Relaxed structures: TiSi on Si(001), with segregated Li

The contact is strained to fit the semiconductor's face, in one or more orientations, and the learned potential PET-MAD chose the terminations. DFT then relaxed each cell, with the semiconductor's middle held.

A periodic cell with two interfaces (Li2Si96Ti28), relaxed in r2SCAN:
126
Lattice="7.6929 0 0 0 7.6929 0 -1.9273 -0.0389 36.4761" pbc="T T T"
Si 0 1.923 0.68
Si 3.846 1.923 0.68
Si 0 5.77 0.68
Si 3.846 5.77 0.68
Si 1.923 1.923 2.04
Si 5.77 1.923 2.04
Si 1.923 5.77 2.04
Si 5.77 5.77 2.04
Si 1.923 0 3.4
Si 5.77 0 3.4
Si 1.923 3.846 3.4
Si 5.77 3.846 3.4
Si 0 0 4.76
Si 3.846 0 4.76
Si 0 3.846 4.76
Si 3.846 3.846 4.76
Si -0.002 1.917 6.109
Si 3.845 1.915 6.121
Si -0.002 5.769 6.145
Si 3.844 5.77 6.11
Si 1.913 1.867 7.468
Si 5.776 1.867 7.468
Si 1.962 5.773 7.513
Si 5.727 5.773 7.512
Si 1.956 3.781 8.843
Si 5.731 3.781 8.843
Si 1.936 0.006 8.924
Si 5.752 0.006 8.924
Li -0.003 5.62 9.188
Si -0.003 2.921 10.081
Si 3.843 2.934 10.113
Si -0.003 0.501 10.292
Si 3.844 0.501 10.277
Ti 1.909 4.145 11.546
Ti 5.777 4.145 11.546
Si 3.842 5.955 11.485
Si -0.004 5.971 11.605
Si 1.919 1.605 11.906
Si 5.765 1.606 11.906
Si -0.004 2.885 12.764
Si 3.842 2.889 12.764
Si 1.934 6.304 13.011
Si 5.75 6.304 13.011
Ti -0.005 0.345 13.084
Ti 3.842 0.34 13.071
Ti -0.004 4.977 14.148
Ti 3.842 4.976 14.146
Ti 1.918 2.504 14.425
Ti 5.765 2.504 14.425
Si -0.004 1.165 15.535
Si 3.842 1.166 15.53
Ti 1.92 7.151 15.451
Ti 5.764 7.151 15.452
Si 1.92 4.571 15.87
Si 5.764 4.571 15.871
Si -0.004 5.862 16.654
Si 3.841 5.861 16.654
Si 1.919 1.58 16.974
Si 5.764 1.579 16.974
Ti -0.004 3.279 17.052
Ti 3.842 3.278 17.053
Ti -0.004 0.239 18.09
Ti 3.842 0.238 18.09
Ti 1.918 5.439 18.378
Ti 5.765 5.438 18.378
Ti 1.918 2.4 19.414
Ti 5.765 2.399 19.416
Si -0.004 4.097 19.494
Si 3.841 4.097 19.494
Si 1.919 7.509 19.814
Si 5.765 7.508 19.814
Si -0.004 1.109 20.597
Si 3.841 1.109 20.598
Si 1.919 4.514 20.937
Si 5.765 4.516 20.932
Ti -0.003 6.222 21.018
Ti 3.841 6.222 21.018
Ti -0.004 3.182 22.044
Ti 3.842 3.182 22.044
Ti 1.919 0.718 22.324
Ti 5.765 0.717 22.321
Ti 1.919 5.357 23.396
Ti 5.765 5.353 23.383
Si 0.01 7.086 23.457
Si 3.827 7.086 23.457
Si 1.919 2.809 23.706
Si 5.765 2.812 23.706
Si -0.004 4.094 24.562
Si 3.842 4.094 24.562
Ti -0.015 1.555 24.927
Ti 3.854 1.555 24.927
Si 5.765 7.422 24.863
Si 1.92 7.439 24.983
Si 1.919 5.209 26.194
Si 5.766 5.21 26.179
Si 1.919 2.775 26.358
Si 5.766 2.789 26.39
Li 5.766 0.096 27.281
Si 0.012 5.712 27.547
Si 3.827 5.712 27.547
Si 0.031 1.936 27.632
Si 3.807 1.936 27.632
Si -0.012 3.854 29.005
Si 3.851 3.854 29.005
Si 0.036 7.64 28.962
Si 3.802 7.64 28.962
Si 5.766 7.651 30.33
Si 1.919 3.814 30.355
Si 5.766 3.812 30.366
Si 1.919 7.651 30.365
Si 1.919 1.884 31.716
Si 5.766 1.884 31.716
Si 1.919 5.731 31.716
Si 5.766 5.731 31.716
Si -0.004 1.884 33.076
Si 3.842 1.884 33.076
Si -0.004 5.731 33.076
Si 3.842 5.731 33.076
Si -0.004 3.808 34.436
Si 3.842 3.808 34.436
Si -0.004 7.654 34.436
Si 3.842 7.654 34.436
Si 1.919 -0.039 35.796
Si 5.766 -0.039 35.796
Si 1.919 3.808 35.796
Si 5.766 3.808 35.796

A periodic cell with two interfaces (Li2Si140Ti40), relaxed in r2SCAN:
182
Lattice="3.8464 7.6929 0 -7.6929 7.6929 0 1.7999 -1.5634 36.3751" pbc="T T T"
Si 0 1.923 0.68
Si -3.846 5.77 0.68
Si 0 5.77 0.68
Si -3.846 9.616 0.68
Si 0 9.616 0.68
Si -3.846 13.463 0.68
Si -1.923 5.77 2.04
Si 1.923 5.77 2.04
Si -5.77 9.616 2.04
Si -1.923 9.616 2.04
Si 1.923 9.616 2.04
Si -1.923 13.463 2.04
Si -1.923 3.846 3.4
Si 1.923 3.846 3.4
Si -5.77 7.693 3.4
Si -1.923 7.693 3.4
Si 1.923 7.693 3.4
Si -1.923 11.539 3.4
Si 0 3.846 4.76
Si -3.846 7.693 4.76
Si 0 7.693 4.76
Si 3.846 7.693 4.76
Si -3.846 11.539 4.76
Si 0 11.539 4.76
Si -3.873 13.442 6.047
Si 0.003 1.963 6.101
Si -3.914 5.746 6.124
Si -0.004 5.778 6.137
Si -3.787 9.603 6.137
Si 0.032 9.612 6.2
Si -1.972 5.721 7.44
Si -5.756 9.57 7.412
Si 1.97 5.793 7.463
Si -2.042 13.456 7.46
Si -1.846 1.948 7.584
Si -1.889 9.641 7.614
Si 2.118 3.811 8.702
Si -6.407 7.72 8.745
Si -2.301 7.585 8.782
Si 2.611 7.664 8.759
Si -1.763 3.94 9.001
Si -2.046 11.621 9.027
Si -4.363 7.44 9.973
Si 0.303 3.905 10.113
Li 0.128 10.146 10.113
Si -3.972 11.472 10.488
Si -4.833 5.044 10.886
Si -1.678 6.776 10.9
Si 1.562 8 10.878
Si 0.799 1.74 10.968
Si -2.528 4.522 11.312
Si 0.517 5.96 11.462
Si -4.587 9.269 11.499
Si 3.75 7.372 11.566
Si -1.935 10.444 11.556
Ti -1.364 2.272 12.402
Ti 1.68 3.818 12.466
Ti -3.745 6.907 12.477
Ti -0.616 8.427 12.49
Ti -2.957 12.909 12.49
Ti -0.298 11.558 13.322
Ti -1.093 5.405 13.44
Ti 2.004 6.913 13.413
Ti 1.297 0.833 13.453
Ti -3.374 10.013 13.605
Si 0.153 2.983 14.294
Si 3.215 4.513 14.325
Si -5.226 6.028 14.292
Si -2.141 7.596 14.323
Si 0.968 9.112 14.267
Si -2.062 3.536 14.867
Si 1.008 5.079 14.903
Si 4.106 6.616 14.876
Si -4.357 8.118 14.943
Si -1.231 9.696 14.906
Ti -0.827 1.123 15.736
Ti -3.142 5.718 15.732
Ti -0.052 7.281 15.742
Ti 2.229 2.646 15.756
Ti -2.379 11.886 15.754
Ti -0.466 4.189 16.77
Ti 2.628 5.732 16.777
Ti -5.854 7.257 16.786
Ti -2.753 8.811 16.779
Ti 0.342 10.339 16.78
Si 0.642 1.996 17.628
Si -4.734 5.062 17.606
Si -1.653 6.609 17.609
Si 1.432 8.142 17.61
Si -3.973 11.22 17.614
Si -2.527 4.505 18.23
Si 0.553 6.038 18.227
Si 3.622 7.577 18.239
Si -4.841 9.11 18.225
Si -1.755 10.655 18.212
Ti -3.743 6.904 19.041
Ti -2.978 13.069 19.043
Ti -1.438 2.301 19.075
Ti 1.652 3.845 19.072
Ti -0.629 8.464 19.054
Ti 1.249 0.774 20.098
Ti -1.024 5.365 20.094
Ti 2.035 6.899 20.118
Ti -3.341 10.002 20.076
Ti -0.277 11.52 20.081
Si 3.262 4.514 20.948
Si -5.264 6.043 20.907
Si -2.127 7.575 20.867
Si 0.143 2.987 20.952
Si 0.961 9.08 20.988
Si -4.32 8.117 21.499
Si -1.272 9.656 21.527
Si -2.058 3.539 21.562
Si 1.065 5.055 21.635
Si 4.093 6.627 21.623
Ti 2.259 2.577 22.245
Ti -3.146 5.755 22.234
Ti -0.769 1.144 22.444
Ti -0.164 7.188 22.423
Ti -2.361 11.878 22.393
Ti -0.483 4.19 23.444
Ti -5.81 7.383 23.367
Ti -2.701 8.706 23.371
Ti 0.266 10.355 23.358
Ti 2.738 5.551 23.531
Si -4.433 4.999 24.167
Si 1.457 7.872 24.154
Si -4.033 10.881 24.2
Si -1.896 6.282 24.412
Si 1.064 2.082 24.52
Si -1.422 2.251 24.872
Si -1.743 10.377 24.942
Si -2.772 13.334 24.948
Li 0.393 6.155 25.628
Si 1.895 4.058 25.807
Si 1.706 0.228 25.993
Si -1.951 4.385 25.995
Si -2.092 8.087 26.009
Si 1.825 8.28 26.413
Si -2.107 11.887 26.628
Si -0.027 4.211 27.439
Si -4.022 8.045 27.397
Si -0.224 8.146 27.534
Si -0.049 0.27 27.573
Si 3.511 4.128 27.642
Si -3.831 4.271 27.553
Si -0.109 6.142 28.847
Si -0.097 2.28 28.85
Si -3.939 6.187 28.88
Si -4.027 9.893 28.907
Si -0.126 10.038 28.922
Si 3.698 6.071 28.951
Si -2.022 2.275 30.239
Si -5.875 6.116 30.248
Si -2.024 6.146 30.241
Si -2.076 9.984 30.248
Si 1.775 2.266 30.272
Si 1.775 6.147 30.269
Si 1.8 0.36 31.615
Si -2.047 4.206 31.615
Si 1.8 4.206 31.615
Si -2.047 8.053 31.615
Si 1.8 8.053 31.615
Si -2.047 11.899 31.615
Si -0.123 0.36 32.975
Si -3.97 4.206 32.975
Si -0.123 4.206 32.975
Si 3.723 4.206 32.975
Si -3.97 8.053 32.975
Si -0.123 8.053 32.975
Si -0.123 2.283 34.335
Si -3.97 6.13 34.335
Si -0.123 6.13 34.335
Si 3.723 6.13 34.335
Si -3.97 9.976 34.335
Si -0.123 9.976 34.335
Si -2.047 2.283 35.695
Si 1.8 2.283 35.695
Si -5.893 6.13 35.695
Si -2.047 6.13 35.695
Si 1.8 6.13 35.695
Si -2.047 9.976 35.695

A periodic cell with two interfaces (Li2Si125Ti32), relaxed in r2SCAN:
159
Lattice="3.8464 7.6929 0 -7.6929 3.8464 0 -4.9339 -1.2963 37.8192" pbc="T T T"
Si -3.846 1.923 0.68
Si 0 1.923 0.68
Si -3.846 5.77 0.68
Si 0 5.77 0.68
Si -3.846 9.616 0.68
Si -1.923 1.923 2.04
Si -5.77 5.77 2.04
Si -1.923 5.77 2.04
Si 1.923 5.77 2.04
Si -1.923 9.616 2.04
Si -5.77 3.846 3.4
Si -1.923 3.846 3.4
Si -5.77 7.693 3.4
Si -1.923 7.693 3.4
Si 1.923 7.693 3.4
Si -7.693 3.846 4.76
Si -3.846 3.846 4.76
Si 0 3.846 4.76
Si -3.846 7.693 4.76
Si 0 7.693 4.76
Si -3.867 1.928 6.128
Si -0.015 1.922 6.124
Si -3.87 5.786 6.13
Si 0.001 5.767 6.09
Si -3.832 9.608 6.141
Si -1.913 5.853 7.437
Si -1.947 1.946 7.479
Si 1.905 5.694 7.453
Si -5.803 5.778 7.508
Si -1.913 9.611 7.546
Si 1.842 7.633 8.731
Si -1.906 3.954 8.761
Si -5.749 3.871 8.891
Si -5.823 7.665 8.915
Si -1.904 7.689 8.931
Si -7.808 3.826 10.08
Si -3.742 4.005 10.212
Si -0.101 3.939 10.267
Si -3.875 7.614 10.251
Si 0.061 7.653 10.291
Si -0.73 1.916 11.277
Si -3.136 1.989 11.323
Si -4.052 9.584 11.448
Si -0.035 5.799 11.784
Li -5.829 3.635 11.917
Si -3.751 5.847 11.853
Si -1.781 6.894 13.016
Si -5.643 9.164 13.094
Si -3.747 2.892 13.41
Si -7.612 5.192 13.361
Si -5.479 6.148 13.645
Si -3.178 9.415 13.637
Si -3.354 0.455 13.934
Si -1.41 3.538 13.919
Ti -0.041 5.599 14.522
Ti -3.219 5.354 14.562
Ti -8.839 3.485 14.819
Ti -5.786 3.658 14.781
Ti -4.956 8.083 15.31
Ti -1.754 8.122 15.329
Ti -7.57 6.271 15.601
Ti -2.988 2.276 15.673
Si -1.613 4.26 16.222
Si -5.264 5.621 16.188
Si 0.508 7.445 16.244
Si -7.341 2.188 16.256
Si -3.343 6.788 16.814
Si -7.027 8.325 16.841
Si -5.125 2.411 16.922
Si -9.097 4.803 16.971
Ti -6.815 4.238 17.743
Ti -3.682 4.318 17.738
Ti -1.09 6.193 17.77
Ti -5.539 10.062 17.79
Ti -3.596 1.09 18.439
Ti -1.016 3.008 18.397
Ti -5.53 6.913 18.377
Ti -2.932 8.738 18.453
Si -5.329 2.903 19.289
Si -9.009 4.35 19.314
Si -3.246 6.295 19.255
Si -7.241 8.701 19.274
Si -3.074 3.098 19.921
Si -7.106 5.585 19.912
Si -1.318 7.479 19.974
Si -4.985 8.844 19.972
Ti -4.826 4.946 20.683
Ti -1.635 4.988 20.702
Ti -7.397 3.045 20.773
Ti 0.969 6.822 20.793
Ti -4.73 1.746 21.515
Ti -1.562 1.835 21.511
Ti -6.661 7.508 21.507
Ti -3.438 7.555 21.511
Si -6.936 5.014 22.233
Si -3.309 3.73 22.256
Si -1.183 6.858 22.367
Si -5.225 9.338 22.38
Si -3.146 0.409 22.952
Si -6.824 1.859 22.976
Si -1.069 3.892 22.964
Si -4.972 6.19 22.964
Ti -8.539 3.717 23.744
Ti -5.367 3.75 23.715
Ti -2.719 5.607 24.015
Ti -7.234 9.49 24.01
Ti -2.834 2.464 24.327
Ti -7.128 6.369 24.281
Ti -5.316 0.594 24.527
Ti -4.576 8.107 24.658
Si -2.996 0.129 25.327
Si -6.93 2.479 25.295
Si -1.164 3.986 25.533
Si -4.926 5.718 25.471
Si -8.755 5.389 25.829
Si -1.218 6.385 26.125
Si -9.115 2.456 26.235
Si -4.726 2.731 26.165
Li -6.864 6.474 27.137
Si -4.871 8.089 27.43
Si -4.972 0.731 27.468
Si -4.891 4.588 27.601
Si -8.777 4.247 27.81
Si -1.063 4.696 27.763
Si -6.873 0.652 28.89
Si -6.74 8.364 28.95
Si -3.088 0.64 28.956
Si -6.779 4.431 29.037
Si -3.021 4.529 29.02
Si -10.706 2.574 30.342
Si -3.021 2.565 30.329
Si -6.861 6.419 30.329
Si -3.015 6.456 30.336
Si -6.835 2.507 30.359
Si -4.923 2.545 31.71
Si -8.776 2.56 31.697
Si -8.787 6.398 31.69
Si -4.936 6.409 31.694
Si -1.093 6.393 31.698
Si -4.934 0.627 33.059
Si -8.78 4.473 33.059
Si -4.934 4.473 33.059
Si -8.78 8.32 33.059
Si -4.934 8.32 33.059
Si -6.857 0.627 34.419
Si -10.704 4.473 34.419
Si -6.857 4.473 34.419
Si -3.011 4.473 34.419
Si -6.857 8.32 34.419
Si -10.704 2.55 35.779
Si -6.857 2.55 35.779
Si -3.011 2.55 35.779
Si -6.857 6.397 35.779
Si -3.011 6.397 35.779
Si -8.78 2.55 37.139
Si -4.934 2.55 37.139
Si -8.78 6.397 37.139
Si -4.934 6.397 37.139
Si -1.087 6.397 37.139

A periodic cell with two interfaces (Li2Si144Ti42), relaxed in r2SCAN:
188
Lattice="3.8464 7.6929 0 -7.6929 7.6929 0 1.6491 -1.3229 37.3805" pbc="T T T"
Si 0 1.923 0.68
Si -3.846 5.77 0.68
Si 0 5.77 0.68
Si -3.846 9.616 0.68
Si 0 9.616 0.68
Si -3.846 13.463 0.68
Si -1.923 5.77 2.04
Si 1.923 5.77 2.04
Si -5.77 9.616 2.04
Si -1.923 9.616 2.04
Si 1.923 9.616 2.04
Si -1.923 13.463 2.04
Si -1.923 3.846 3.4
Si 1.923 3.846 3.4
Si -5.77 7.693 3.4
Si -1.923 7.693 3.4
Si 1.923 7.693 3.4
Si -1.923 11.539 3.4
Si 0 3.846 4.76
Si -3.846 7.693 4.76
Si 0 7.693 4.76
Si 3.846 7.693 4.76
Si -3.846 11.539 4.76
Si 0 11.539 4.76
Si -0.03 1.927 6.075
Si -3.827 9.624 6.099
Si -0.036 9.604 6.089
Si -3.832 5.765 6.157
Si -0.029 5.775 6.159
Si -3.849 13.447 6.159
Si 1.882 9.614 7.397
Si -5.785 9.653 7.376
Si 1.897 5.792 7.518
Si -1.929 9.578 7.505
Si -1.907 13.412 7.531
Si -1.94 5.742 7.588
Si -5.747 7.756 8.749
Si 1.857 3.83 8.819
Si 1.925 7.755 8.829
Si -2.003 3.746 8.876
Si -1.835 11.443 8.941
Si -1.96 7.684 8.957
Si -0.085 3.074 10.045
Si -3.904 11.042 10.022
Si 0.028 0.682 10.062
Si 0.022 8.389 10.098
Si -3.959 8.162 10.248
Si 0.052 10.852 10.431
Li -2.326 13.57 10.546
Si 0.959 7.174 11.94
Ti -1.91 7.315 11.873
Ti 0.703 4.658 12.022
Si -3.892 5.586 12.038
Si -1.645 9.739 11.977
Si -4.102 12.322 12.005
Si -1.346 2.925 12.196
Si -6.487 8.055 12.16
Ti -4.343 9.738 12.166
Si -1.667 5.083 13.004
Si 0.918 2.461 13.125
Si -4.226 7.574 13.225
Si 2.499 6.08 13.44
Ti 0.093 11.092 13.365
Si -0.094 8.632 13.474
Si -2.599 11.19 13.511
Ti 2.6 8.528 13.556
Ti -2.458 13.65 13.562
Ti 2.657 3.774 14.504
Ti 0.052 6.335 14.486
Ti -2.482 8.888 14.563
Ti -0.72 3.477 14.864
Ti -3.251 6.004 14.877
Ti -5.872 8.589 14.924
Si -3.124 3.753 15.907
Ti 3.135 6.449 15.904
Ti 0.553 9.006 15.917
Ti -1.993 11.579 15.927
Si -0.566 1.208 15.959
Si -5.665 6.329 15.977
Si 1.004 4.735 16.267
Si -1.562 7.289 16.298
Si -4.128 9.863 16.296
Si 0.748 6.861 17.118
Si -1.817 9.427 17.139
Si -4.378 12 17.129
Si 1.042 0.147 17.449
Si -1.524 2.717 17.437
Si -4.061 5.266 17.437
Ti 1.186 2.591 17.507
Ti -1.365 5.148 17.507
Ti -3.931 7.713 17.508
Ti 2.487 8.151 18.502
Ti -0.058 10.703 18.502
Ti -2.622 13.265 18.502
Ti 1.659 5.264 18.891
Ti -0.887 7.816 18.892
Ti -3.471 10.395 18.892
Ti -0.879 3.127 19.888
Ti -3.43 5.684 19.887
Si -3.287 8.127 19.944
Ti -6.006 8.254 19.885
Si 1.816 3.008 19.956
Si -0.721 5.557 19.957
Si 3.419 6.54 20.255
Si 0.854 9.106 20.276
Si -1.713 11.659 20.265
Si -0.679 0.985 21.094
Si -3.244 3.54 21.125
Si -5.805 6.104 21.096
Si -1.675 7.068 21.434
Si -4.269 9.639 21.416
Si 0.884 4.523 21.485
Ti 1.052 6.962 21.478
Ti -1.53 9.519 21.491
Ti -4.095 12.082 21.469
Ti 1.017 2.273 22.512
Ti -1.511 4.8 22.527
Ti -4.053 7.379 22.466
Ti 4.102 7.086 22.827
Ti 1.57 9.64 22.906
Ti -1.034 12.199 22.887
Ti -0.976 7.448 23.833
Ti -3.61 10.018 23.826
Si 1.719 7.343 23.915
Si -3.467 12.478 23.878
Ti 1.536 4.882 24.024
Si -0.872 9.895 23.95
Si -5.688 8.401 24.161
Si -3.137 5.822 24.267
Si -0.55 3.199 24.387
Si -0.863 5.36 25.189
Ti -5.566 6.238 25.222
Si -3.424 7.922 25.228
Si 1.679 2.694 25.351
Ti -2.916 3.624 25.369
Si 3.276 6.238 25.412
Si 0.674 8.802 25.45
Si -1.961 11.347 25.382
Ti -0.306 0.969 25.512
Li -3.733 10.104 26.839
Si 1.587 5.123 26.957
Si -5.935 7.831 27.13
Si -2.121 5.217 27.339
Si -2.229 7.609 27.32
Si 1.622 7.588 27.287
Si -2.149 12.629 27.363
Si -0.242 0.607 28.425
Si 3.477 4.538 28.446
Si -0.206 4.542 28.509
Si -4.063 4.458 28.566
Si -4.147 8.228 28.633
Si -0.28 8.225 28.555
Si -0.262 2.547 29.797
Si 3.576 6.407 29.877
Si -0.253 10.19 29.864
Si -4.138 10.264 29.854
Si -4.109 6.331 30.005
Si -0.236 6.367 29.987
Si -2.173 2.518 31.223
Si 1.632 2.527 31.225
Si -2.197 10.23 31.224
Si -6.065 6.362 31.282
Si -2.171 6.366 31.306
Si 1.683 6.382 31.292
Si 1.649 0.6 32.621
Si -2.197 4.447 32.621
Si 1.649 4.447 32.621
Si -2.197 8.293 32.621
Si 1.649 8.293 32.621
Si -2.197 12.14 32.621
Si -0.274 0.6 33.981
Si -4.121 4.447 33.981
Si -0.274 4.447 33.981
Si 3.572 4.447 33.981
Si -4.121 8.293 33.981
Si -0.274 8.293 33.981
Si -0.274 2.524 35.341
Si -4.121 6.37 35.341
Si -0.274 6.37 35.341
Si 3.572 6.37 35.341
Si -4.121 10.216 35.341
Si -0.274 10.216 35.341
Si -2.197 2.524 36.7
Si 1.649 2.524 36.7
Si -6.044 6.37 36.7
Si -2.197 6.37 36.7
Si 1.649 6.37 36.7
Si -2.197 10.216 36.7
